Relaxed surfaces of NaTe2 (I4/mcm)

Miller indices refer to the conventional cell with roughly a = 6.3 Å, c = 9.5 Å. A slab's termination, or an adsorbate's site, needn't be the most stable one. Unless it was free, the lattice is the bulk crystal's, which may come from another functional.

A (101) slab (4 Na and 8 Te atoms), relaxed in r2SCAN with the first 6 atoms held:
12
Lattice="6.3 0 0 -3.15 5.6874 0 0 0 23.583" pbc="T T F"
Te 5.271 0.846 6.202
Na 3.411 3.509 6.711
Te 1.938 0.655 6.831
Te 1.121 5.379 8.511
Na 0.2 2.102 9.204
Te -2.253 4.546 9.624
Te 2.181 3.404 11.511
Na 3.081 0.279 11.755
Te -1.102 2.872 12.208
Te 1.615 1.542 14.36
Na 3.005 4.568 14.378
Te 4.333 1.64 14.848
